Relaxed structures from a DFT study of N on S's site at the I2 stacking fault on (0001) in CdS (P63mc)

They can include metastable forms and reference structures, such as a clean host or a free molecule. Learned potentials proposed many of the starting structures, and made any amorphous part.

A guest at one site (Cd96NS95, charge -1), relaxed in r2SCAN:
192
Lattice="12.4917 -7.2121 0 0 14.4242 0 -2.082 -1.202 27.0713" pbc="T T T"
S 6.238 -3.602 2.54
S 10.405 -3.603 2.531
S 0.027 0.016 2.48
S 4.137 0.016 2.48
S 8.321 0.005 2.54
S 2.082 3.575 2.48
S 6.251 3.609 2.531
S 10.418 3.61 2.54
S -0.001 7.204 2.54
S 4.165 7.204 2.54
S 8.335 7.217 2.54
S 2.082 10.813 2.531
Cd 10.447 -6.019 3.326
Cd 4.153 -2.367 3.326
Cd 6.209 1.193 3.326
Cd 0.026 4.781 3.326
Cd 4.138 4.781 3.326
Cd 0.011 12.057 3.326
Cd 8.326 -2.403 3.354
Cd 2.083 1.202 3.386
Cd 10.41 1.202 3.353
Cd 8.329 4.809 3.355
Cd 2.082 8.413 3.355
Cd 6.246 8.414 3.353
S 10.415 -6.012 5.898
S 4.164 -2.399 5.899
S 8.329 -2.404 5.917
S 2.082 1.203 5.943
S 6.242 1.2 5.898
S 10.41 1.202 5.915
S 0.004 4.805 5.899
S 4.16 4.806 5.898
S 8.327 4.808 5.917
S 2.082 8.415 5.917
S 6.246 8.414 5.915
S 0.001 12.026 5.898
Cd 6.24 -3.603 6.734
Cd 10.416 -3.609 6.73
Cd -0.005 -0.002 6.746
Cd 4.17 -0.002 6.746
Cd 8.322 0.004 6.736
Cd 2.083 3.612 6.746
Cd 6.239 3.602 6.731
Cd 10.416 3.609 6.734
Cd 0 7.206 6.734
Cd 4.164 7.205 6.736
Cd 8.334 7.216 6.734
Cd 2.082 10.826 6.73
S 6.246 -3.606 9.295
S 10.411 -3.605 9.293
S -0.002 -0.001 9.305
S 4.168 -0.001 9.305
S 8.327 0.002 9.297
S 2.083 3.61 9.305
S 6.245 3.606 9.293
S 10.411 3.606 9.295
S 0 7.212 9.295
S 4.165 7.211 9.297
S 8.329 7.214 9.295
S 2.083 10.819 9.293
Cd 10.408 -6.007 10.132
Cd 4.164 -2.406 10.133
Cd 8.328 -2.403 10.128
Cd 2.083 1.203 10.129
Cd 6.248 1.205 10.137
Cd 10.41 1.203 10.13
Cd -0.002 4.81 10.133
Cd 4.167 4.809 10.137
Cd 8.327 4.808 10.124
Cd 2.082 8.415 10.128
Cd 6.247 8.415 10.13
Cd 0.002 12.018 10.132
S 10.408 -6.008 12.686
S 4.166 -2.405 12.687
S 8.327 -2.403 12.685
S 2.084 1.204 12.685
S 6.247 1.205 12.692
S 10.411 1.203 12.687
S -0.001 4.811 12.687
S 4.166 4.809 12.692
S 8.327 4.808 12.681
S 2.082 8.414 12.685
S 6.247 8.416 12.687
S 0.001 12.019 12.686
Cd 8.328 -4.806 13.535
Cd 2.083 -1.201 13.527
Cd 6.246 -1.201 13.533
Cd 10.408 -1.201 13.534
Cd 0.001 2.406 13.527
Cd 4.163 2.404 13.537
Cd 8.331 2.407 13.534
Cd 2.083 6.011 13.533
Cd 6.249 6.012 13.534
Cd 10.409 6.01 13.524
Cd 0.001 9.616 13.535
Cd 4.163 9.615 13.534
S 8.329 -4.808 16.085
S 2.083 -1.202 16.075
S 6.244 -1.2 16.084
S 10.41 -1.204 16.084
S 0 2.406 16.075
S 4.163 2.404 16.087
S 8.331 2.407 16.084
S 2.082 6.008 16.084
S 6.249 6.012 16.084
S 10.409 6.01 16.073
S 0.001 9.618 16.085
S 4.162 9.618 16.084
Cd 6.246 -3.605 16.934
Cd 10.414 -3.609 16.94
Cd 0 0 16.923
Cd 4.159 -0.002 16.941
Cd 8.328 0.001 16.933
Cd 2.078 3.603 16.941
Cd 6.247 3.607 16.934
Cd 10.412 3.613 16.94
Cd 0 7.212 16.934
Cd 4.165 7.212 16.933
Cd 8.334 7.211 16.94
Cd 2.081 10.824 16.94
S 6.247 -3.606 19.478
S 10.422 -3.614 19.483
S 0 0 19.46
S 4.151 -0.006 19.484
S 8.328 0.001 19.477
S 2.07 3.598 19.484
S 6.245 3.606 19.478
S 10.411 3.621 19.484
S 0 7.213 19.478
S 4.164 7.212 19.477
S 8.341 7.206 19.484
S 2.081 10.833 19.484
Cd 8.332 -4.81 20.326
Cd 6.24 -1.198 20.326
Cd 10.41 -1.208 20.326
Cd 4.16 2.402 20.326
Cd 8.334 2.408 20.326
Cd 2.082 6.004 20.326
Cd 6.252 6.014 20.326
Cd 0 9.621 20.326
Cd 4.158 9.62 20.326
Cd 2.06 -1.189 20.372
Cd 0 2.379 20.372
Cd 10.432 6.023 20.373
S 8.328 -4.808 22.865
S 2.03 -1.172 22.901
S 6.238 -1.194 22.868
S 10.406 -1.213 22.868
S 0 2.343 22.901
S 4.163 2.404 22.865
S 8.339 2.407 22.868
S 2.085 5.999 22.868
S 6.254 6.019 22.868
S 10.462 6.041 22.901
S 0 9.617 22.865
S 4.152 9.619 22.868
Cd 6.245 -3.605 23.697
Cd 10.43 -3.625 23.718
Cd 4.137 -0.008 23.718
Cd 8.328 0 23.713
Cd 2.061 3.587 23.718
Cd 6.247 3.607 23.697
Cd 10.416 3.634 23.719
Cd 0 7.211 23.697
Cd 4.164 7.212 23.712
Cd 8.355 7.204 23.718
Cd 2.075 10.846 23.719
Cd 0 0 24.076
S 6.242 -3.604 26.242
N 0 0 26.239
S 6.249 3.608 26.242
S 0 7.208 26.242
S 10.461 -3.658 26.256
S 4.093 -0.019 26.257
S 8.327 0 26.258
S 2.03 3.554 26.256
S 10.429 3.677 26.256
S 4.164 7.212 26.258
S 8.399 7.193 26.256
S 2.062 10.889 26.257
Cd -1.771 -1.023 26.946
Cd 1.771 -1.022 26.946
Cd 0 2.045 26.946
Cd 8.341 -4.816 27.036
Cd 4.15 2.396 27.036
Cd -0.001 9.631 27.036
Cd 4.126 -4.777 27.052
Cd 6.2 -1.185 27.052
Cd 8.364 2.435 27.053
Cd -2.074 5.962 27.052
Cd 2.074 5.963 27.052
Cd 6.291 6.027 27.053
